Relaxed structures from a DFT study of CH3CHCHC adsorbed on Si-terminated NbSi2(10-12)

They can include metastable forms and reference structures, such as a clean host or a free molecule. Learned potentials proposed many of the starting structures, and made any amorphous part.

A slab (C4H5Nb27Si60), relaxed in rev-vdW-DF2 with the first 45 atoms held:
96
Lattice="14.3393 0 0 -4.658 10.7008 0 0 0 25" pbc="T T F"
Si 10.837 1.617 6
Si 6.56 2.243 6.037
Si -0.275 5.184 6
Si 9.787 5.81 6.037
Si 2.952 8.751 6
Si -1.325 9.377 6.037
Si 13.782 0.504 6.487
Si 2.67 4.071 6.487
Si 5.897 7.638 6.487
Nb 8.364 0.541 6.881
Si 4.105 1.081 6.863
Nb 11.592 4.108 6.881
Si 7.332 4.648 6.863
Nb 0.479 7.674 6.881
Si 10.559 8.215 6.863
Nb 0.284 2.986 7.313
Nb 3.511 6.553 7.313
Nb 6.738 10.12 7.313
Nb 1.702 0.082 7.744
Nb 4.929 3.648 7.744
Nb 8.156 7.215 7.744
Si 9.119 3.031 7.763
Si -1.993 6.598 7.763
Si 1.234 10.165 7.763
Si 12.238 1.901 8.138
Si 1.126 5.468 8.138
Si 4.353 9.035 8.138
Si 6.803 2.023 8.588
Si 2.526 2.649 8.626
Si 10.03 5.59 8.588
Si 5.753 6.216 8.626
Si -1.082 9.157 8.588
Si 8.981 9.783 8.626
Si 9.748 0.911 9.076
Si -1.364 4.478 9.076
Si 1.863 8.045 9.076
Nb 4.331 0.947 9.47
Si 0.071 1.487 9.451
Nb 7.558 4.514 9.47
Si 3.298 5.054 9.451
Nb 10.785 8.081 9.47
Si 6.525 8.621 9.451
Nb 10.589 3.393 9.901
Nb -0.523 6.96 9.901
Nb 2.704 10.526 9.901
Nb 12.005 0.491 10.303
Nb 0.892 4.052 10.331
Si 8.325 6.998 10.32
Nb 4.12 7.627 10.302
Si -2.807 10.555 10.316
Si 5.093 3.427 10.351
Si 8.229 2.294 10.702
Si 11.456 5.87 10.714
Si 0.341 9.434 10.702
Si 2.778 2.424 11.163
Si 12.847 3.062 11.175
Si 5.965 6.019 11.223
Si 1.732 6.619 11.18
Si 9.179 9.558 11.245
Si 4.941 10.194 11.166
Si 5.701 1.327 11.696
Si 8.938 4.873 11.725
Si -2.182 8.449 11.711
Nb 0.307 1.363 12.048
Nb 6.755 8.532 12.028
Nb 3.582 4.914 12.086
Si 10.489 1.877 12.19
Si -0.65 5.474 12.192
Si 2.564 9.041 12.222
Nb 3.343 0.173 12.394
Nb 9.814 7.33 12.416
Nb 6.586 3.819 12.481
Nb 0.088 8.01 12.848
Si 12.281 0.244 12.941
Nb 7.957 0.903 12.865
Nb 11.2 4.448 12.874
Si 4.349 7.419 12.921
Si 1.252 3.743 12.998
Si 7.462 6.28 13.145
Si -3.713 9.739 13.21
Si 3.425 2.503 13.488
Si 12.872 2.647 13.574
Si 8.994 3.213 13.583
Si 1.642 6.121 13.59
Si -2.188 6.848 13.593
Si 4.987 9.812 13.575
Si 1.027 10.423 13.598
C 4.661 3.862 13.734
C 5.696 4.021 14.654
C 6.511 5.263 14.714
H 5.778 6.106 14.685
H 5.896 3.281 15.441
H 8.2 4.552 15.904
C 7.438 5.346 15.925
H 7.968 6.308 15.973
H 6.848 5.23 16.848

A slab (C4H5Nb27Si60), relaxed in rev-vdW-DF2 with the first 45 atoms held:
96
Lattice="14.3393 0 0 -4.658 10.7008 0 0 0 25" pbc="T T F"
Si 10.837 1.617 6
Si 6.56 2.243 6.037
Si -0.275 5.184 6
Si 9.787 5.81 6.037
Si 2.952 8.751 6
Si -1.325 9.377 6.037
Si 13.782 0.504 6.487
Si 2.67 4.071 6.487
Si 5.897 7.638 6.487
Nb 8.364 0.541 6.881
Si 4.105 1.081 6.863
Nb 11.592 4.108 6.881
Si 7.332 4.648 6.863
Nb 0.479 7.674 6.881
Si 10.559 8.215 6.863
Nb 0.284 2.986 7.313
Nb 3.511 6.553 7.313
Nb 6.738 10.12 7.313
Nb 1.702 0.082 7.744
Nb 4.929 3.648 7.744
Nb 8.156 7.215 7.744
Si 9.119 3.031 7.763
Si -1.993 6.598 7.763
Si 1.234 10.165 7.763
Si 12.238 1.901 8.138
Si 1.126 5.468 8.138
Si 4.353 9.035 8.138
Si 6.803 2.023 8.588
Si 2.526 2.649 8.626
Si 10.03 5.59 8.588
Si 5.753 6.216 8.626
Si -1.082 9.157 8.588
Si 8.981 9.783 8.626
Si 9.748 0.911 9.076
Si -1.364 4.478 9.076
Si 1.863 8.045 9.076
Nb 4.331 0.947 9.47
Si 0.071 1.487 9.451
Nb 7.558 4.514 9.47
Si 3.298 5.054 9.451
Nb 10.785 8.081 9.47
Si 6.525 8.621 9.451
Nb 10.589 3.393 9.901
Nb -0.523 6.96 9.901
Nb 2.704 10.526 9.901
Nb 12.009 0.494 10.313
Si 5.079 3.425 10.315
Nb 0.889 4.061 10.31
Si 8.319 7.028 10.318
Nb 4.129 7.636 10.336
Si -2.799 10.562 10.32
Si 8.226 2.294 10.684
Si 11.46 5.867 10.704
Si 0.336 9.435 10.709
Si 12.835 3.068 11.173
Si 1.712 6.632 11.176
Si 4.938 10.182 11.202
Si 2.71 2.422 11.26
Si 5.943 6.012 11.348
Si 9.172 9.56 11.26
Si 5.69 1.324 11.714
Si 8.97 4.842 11.671
Si -2.169 8.475 11.707
Nb 3.521 4.937 12.024
Nb 6.762 8.518 12.041
Nb 0.29 1.373 12.052
Si 10.448 1.958 12.166
Si -0.664 5.475 12.201
Si 2.549 9.073 12.219
Nb 3.35 0.204 12.41
Nb 6.585 3.739 12.364
Nb 9.844 7.321 12.383
Nb 7.968 0.916 12.831
Si 1.134 3.815 12.944
Nb 11.183 4.475 12.874
Nb 0.079 8.024 12.862
Si 12.185 0.318 12.958
Si 4.124 7.345 13.003
Si 4.198 2.65 13.208
Si 7.574 6.199 13.22
Si -3.704 9.754 13.217
Si 12.846 2.674 13.583
Si 8.912 3.286 13.611
Si 1.714 6.171 13.588
Si -2.188 6.88 13.6
Si 1.035 10.45 13.619
Si 5.215 10.118 13.684
C 5.41 8.274 13.992
C 6.497 7.74 14.702
H 5.832 5.713 15.01
C 6.756 6.308 14.988
H 7.221 8.434 15.154
H 8.624 6.591 16.072
H 7.938 4.962 16.216
C 7.68 6.03 16.163
H 7.2 6.317 17.112

A slab (C4H5Nb27Si60), relaxed in rev-vdW-DF2 with the first 45 atoms held:
96
Lattice="14.3393 0 0 -4.658 10.7008 0 0 0 25" pbc="T T F"
Si 10.837 1.617 6
Si 6.56 2.243 6.037
Si -0.275 5.184 6
Si 9.787 5.81 6.037
Si 2.952 8.751 6
Si -1.325 9.377 6.037
Si 13.782 0.504 6.487
Si 2.67 4.071 6.487
Si 5.897 7.638 6.487
Nb 8.364 0.541 6.881
Si 4.105 1.081 6.863
Nb 11.592 4.108 6.881
Si 7.332 4.648 6.863
Nb 0.479 7.674 6.881
Si 10.559 8.215 6.863
Nb 0.284 2.986 7.313
Nb 3.511 6.553 7.313
Nb 6.738 10.12 7.313
Nb 1.702 0.082 7.744
Nb 4.929 3.648 7.744
Nb 8.156 7.215 7.744
Si 9.119 3.031 7.763
Si -1.993 6.598 7.763
Si 1.234 10.165 7.763
Si 12.238 1.901 8.138
Si 1.126 5.468 8.138
Si 4.353 9.035 8.138
Si 6.803 2.023 8.588
Si 2.526 2.649 8.626
Si 10.03 5.59 8.588
Si 5.753 6.216 8.626
Si -1.082 9.157 8.588
Si 8.981 9.783 8.626
Si 9.748 0.911 9.076
Si -1.364 4.478 9.076
Si 1.863 8.045 9.076
Nb 4.331 0.947 9.47
Si 0.071 1.487 9.451
Nb 7.558 4.514 9.47
Si 3.298 5.054 9.451
Nb 10.785 8.081 9.47
Si 6.525 8.621 9.451
Nb 10.589 3.393 9.901
Nb -0.523 6.96 9.901
Nb 2.704 10.526 9.901
Nb 12.008 0.492 10.306
Si 5.074 3.423 10.322
Nb 0.894 4.052 10.304
Si 8.33 7.011 10.322
Nb 4.126 7.62 10.296
Si -2.803 10.563 10.324
Si 8.243 2.29 10.684
Si 11.437 5.867 10.714
Si 0.333 9.429 10.701
Si 12.833 3.065 11.183
Si 1.739 6.601 11.163
Si 9.192 9.567 11.245
Si 4.942 10.198 11.166
Si 2.751 2.452 11.281
Si 5.992 6.013 11.262
Si 5.7 1.307 11.687
Si -2.184 8.458 11.71
Si 8.88 4.896 11.802
Nb 0.313 1.384 12.044
Nb 6.764 8.552 12.015
Nb 3.599 4.932 12.119
Si 10.473 1.899 12.195
Si -0.65 5.465 12.204
Si 2.566 9.037 12.192
Nb 3.357 0.176 12.419
Nb 6.573 3.724 12.391
Nb 9.809 7.337 12.421
Nb 7.966 0.887 12.841
Si 12.274 0.233 12.947
Si 1.145 3.808 12.936
Nb 11.178 4.457 12.877
Si 4.354 7.45 12.904
Nb 0.088 8.013 12.85
Si -3.716 9.755 13.222
Si 7.381 6.339 13.272
Si 4.118 2.465 13.358
Si 12.794 2.598 13.576
Si 8.934 3.224 13.603
Si 1.74 6.196 13.582
Si -2.188 6.857 13.59
Si 4.985 9.805 13.578
Si 1.054 10.404 13.611
C 4.835 4.105 13.8
C 5.911 4.397 14.658
C 6.499 5.764 14.927
H 5.692 6.506 15.085
H 6.236 3.626 15.371
H 8.295 5.082 15.964
C 7.448 5.77 16.123
H 7.862 6.774 16.299
H 6.921 5.448 17.036

A slab (C4H5Nb27Si60), relaxed in rev-vdW-DF2 with the first 45 atoms held:
96
Lattice="14.3393 0 0 -4.658 10.7008 0 0 0 25" pbc="T T F"
Si 10.837 1.617 6
Si 6.56 2.243 6.037
Si -0.275 5.184 6
Si 9.787 5.81 6.037
Si 2.952 8.751 6
Si -1.325 9.377 6.037
Si 13.782 0.504 6.487
Si 2.67 4.071 6.487
Si 5.897 7.638 6.487
Nb 8.364 0.541 6.881
Si 4.105 1.081 6.863
Nb 11.592 4.108 6.881
Si 7.332 4.648 6.863
Nb 0.479 7.674 6.881
Si 10.559 8.215 6.863
Nb 0.284 2.986 7.313
Nb 3.511 6.553 7.313
Nb 6.738 10.12 7.313
Nb 1.702 0.082 7.744
Nb 4.929 3.648 7.744
Nb 8.156 7.215 7.744
Si 9.119 3.031 7.763
Si -1.993 6.598 7.763
Si 1.234 10.165 7.763
Si 12.238 1.901 8.138
Si 1.126 5.468 8.138
Si 4.353 9.035 8.138
Si 6.803 2.023 8.588
Si 2.526 2.649 8.626
Si 10.03 5.59 8.588
Si 5.753 6.216 8.626
Si -1.082 9.157 8.588
Si 8.981 9.783 8.626
Si 9.748 0.911 9.076
Si -1.364 4.478 9.076
Si 1.863 8.045 9.076
Nb 4.331 0.947 9.47
Si 0.071 1.487 9.451
Nb 7.558 4.514 9.47
Si 3.298 5.054 9.451
Nb 10.785 8.081 9.47
Si 6.525 8.621 9.451
Nb 10.589 3.393 9.901
Nb -0.523 6.96 9.901
Nb 2.704 10.526 9.901
Nb 12.002 0.495 10.31
Si 5.092 3.464 10.317
Nb 0.903 4.071 10.339
Si 8.312 6.995 10.32
Nb 4.124 7.628 10.313
Si -2.806 10.557 10.311
Si 8.233 2.299 10.704
Si 11.449 5.867 10.709
Si 0.342 9.429 10.683
Si 12.827 3.065 11.175
Si 1.711 6.616 11.199
Si 4.949 10.201 11.173
Si 5.944 5.995 11.262
Si 9.161 9.554 11.26
Si 2.712 2.445 11.353
Si 5.738 1.279 11.679
Si 8.944 4.907 11.707
Si -2.196 8.454 11.711
Nb 0.296 1.369 12.027
Nb 3.537 4.951 12.044
Nb 6.745 8.508 12.052
Si 10.449 1.908 12.203
Si -0.674 5.504 12.223
Si 2.561 9.095 12.167
Nb 3.355 0.166 12.358
Nb 6.615 3.756 12.377
Nb 9.804 7.336 12.409
Nb 0.08 8.052 12.829
Si 12.244 0.25 12.944
Nb 7.956 0.908 12.874
Nb 11.191 4.457 12.862
Si 0.927 3.779 13.005
Si 4.297 7.454 12.956
Si 4.336 2.618 13.228
Si 7.412 6.188 13.213
Si -3.685 9.777 13.201
Si 12.832 2.611 13.586
Si 8.921 3.312 13.599
Si -2.193 6.882 13.618
Si 4.962 9.809 13.583
Si 1.023 10.423 13.616
Si 1.977 6.559 13.68
C 2.201 4.719 14.005
C 3.338 4.275 14.697
H 1.712 1.938 15.019
C 3.695 2.864 15.036
H 4.012 5.039 15.111
C 2.614 1.983 15.646
H 4.601 2.862 15.663
H 2.98 0.951 15.766
H 2.32 2.366 16.637

A slab (C4H5Nb27Si60), relaxed in rev-vdW-DF2 with the first 45 atoms held:
96
Lattice="14.3393 0 0 -4.658 10.7008 0 0 0 25" pbc="T T F"
Si 10.837 1.617 6
Si 6.56 2.243 6.037
Si -0.275 5.184 6
Si 9.787 5.81 6.037
Si 2.952 8.751 6
Si -1.325 9.377 6.037
Si 13.782 0.504 6.487
Si 2.67 4.071 6.487
Si 5.897 7.638 6.487
Nb 8.364 0.541 6.881
Si 4.105 1.081 6.863
Nb 11.592 4.108 6.881
Si 7.332 4.648 6.863
Nb 0.479 7.674 6.881
Si 10.559 8.215 6.863
Nb 0.284 2.986 7.313
Nb 3.511 6.553 7.313
Nb 6.738 10.12 7.313
Nb 1.702 0.082 7.744
Nb 4.929 3.648 7.744
Nb 8.156 7.215 7.744
Si 9.119 3.031 7.763
Si -1.993 6.598 7.763
Si 1.234 10.165 7.763
Si 12.238 1.901 8.138
Si 1.126 5.468 8.138
Si 4.353 9.035 8.138
Si 6.803 2.023 8.588
Si 2.526 2.649 8.626
Si 10.03 5.59 8.588
Si 5.753 6.216 8.626
Si -1.082 9.157 8.588
Si 8.981 9.783 8.626
Si 9.748 0.911 9.076
Si -1.364 4.478 9.076
Si 1.863 8.045 9.076
Nb 4.331 0.947 9.47
Si 0.071 1.487 9.451
Nb 7.558 4.514 9.47
Si 3.298 5.054 9.451
Nb 10.785 8.081 9.47
Si 6.525 8.621 9.451
Nb 10.589 3.393 9.901
Nb -0.523 6.96 9.901
Nb 2.704 10.526 9.901
Nb 12.005 0.495 10.309
Si 5.081 3.422 10.311
Nb 0.894 4.059 10.311
Si 8.326 7.016 10.316
Nb 4.119 7.625 10.308
Si -2.794 10.562 10.314
Si 8.222 2.3 10.704
Si 11.449 5.857 10.719
Si 0.339 9.434 10.711
Si 12.849 3.057 11.17
Si 1.72 6.625 11.174
Si 9.185 9.565 11.219
Si 4.95 10.193 11.17
Si 2.727 2.436 11.257
Si 5.939 5.999 11.274
Si 5.7 1.323 11.705
Si 8.899 4.915 11.73
Si -2.161 8.46 11.707
Nb 0.318 1.388 12.03
Nb 3.539 4.949 12.04
Nb 6.768 8.521 12.024
Si 10.489 1.879 12.203
Si -0.702 5.492 12.203
Si 2.574 9.033 12.21
Nb 3.35 0.205 12.405
Nb 6.568 3.754 12.368
Nb 9.848 7.346 12.426
Nb 7.963 0.867 12.852
Si 1.108 3.842 12.946
Nb 11.161 4.46 12.892
Nb 0.095 8.037 12.875
Si 12.312 0.178 12.958
Si 4.373 7.367 12.95
Si 4.203 2.645 13.209
Si -3.709 9.809 13.184
Si 7.493 6.288 13.276
Si 8.918 3.204 13.543
Si 12.795 2.567 13.571
Si 1.739 6.202 13.573
Si 4.942 9.745 13.571
Si 1.029 10.435 13.6
Si -2.098 6.944 13.762
C 10.645 6.107 14.241
C 9.523 6.707 14.834
C 8.186 6.061 15.101
H 8.299 4.987 15.329
H 9.624 7.695 15.305
H 7.218 7.832 15.919
C 7.363 6.769 16.171
H 6.37 6.31 16.276
H 7.872 6.718 17.148
